Relaxed crystal structures

SnSeS (P3m1), relaxed in HSE06+D3:
{"group": "P3m1", "cell": {"a": 3.703, "c": 5.86}, "sites": [["Sn", "1a", 0, 0, 0], ["Se", "1b", "1/3", "2/3", 0.2696], ["S", "1c", "2/3", "1/3", 0.7553]]}

PdSeS (P212121), relaxed in HSE06+D3:
{"group": "P2_12_12_1", "cell": {"a": 5.558, "b": 5.659, "c": 7.492}, "sites": [["Pd", "4a", 0.0217, 0.0075, 0.4999], ["Se", "4a", 0.1246, 0.6131, 0.4053], ["S", "4a", 0.0919, 0.8848, 0.9161]]}

HfSeS (P21/m), relaxed in HSE06+D3:
{"group": "P2_1/m", "cell": {"a": 6.32, "b": 3.653, "c": 5.877, "beta": 90.62}, "sites": [["Hf", "2e", 0.2451, 0.25, 0.0041], ["Se", "2e", 0.587, 0.25, 0.2684], ["S", "2e", 0.9147, 0.25, 0.756]]}

AuAsS (Pca21), relaxed in HSE06+D3:
{"group": "Pca2_1", "cell": {"a": 7.65, "b": 5.77, "c": 5.62}, "sites": [["Au", "4a", 0.0032, 0.2518, 0], ["As", "4a", 0.1012, 0.1386, 0.4024], ["S", "4a", 0.0901, 0.6414, 0.1052]]}

AuAsS (P21/m), relaxed in HSE06+D3:
{"group": "P2_1/m", "cell": {"a": 5.796, "b": 3.677, "c": 6.059, "beta": 97.25}, "sites": [["Au", "2e", 0.0597, 0.25, 0.209], ["As", "2e", 0.4502, 0.25, 0.1179], ["S", "2e", 0.7297, 0.25, 0.3896]]}

AuAsS (P21), no spin, relaxed in HSE06+D3:
{"group": "P2_1", "cell": {"a": 5.787, "b": 3.661, "c": 6.073, "beta": 97.4}, "sites": [["Au", "2a", 0.0601, 0.254, 0.2084], ["As", "2a", 0.4505, 0.2166, 0.1181], ["S", "2a", 0.7297, 0.2945, 0.3866]]}

SiTeS (Ima2), relaxed in HSE06+D3:
{"group": "Ima2", "cell": {"a": 5.831, "b": 5.672, "c": 10.219}, "sites": [["Si", "4a", 0, 0, 0], ["S", "4b", 0.25, 0.1894, 0.112], ["Te", "4b", 0.25, 0.7357, 0.8692]]}
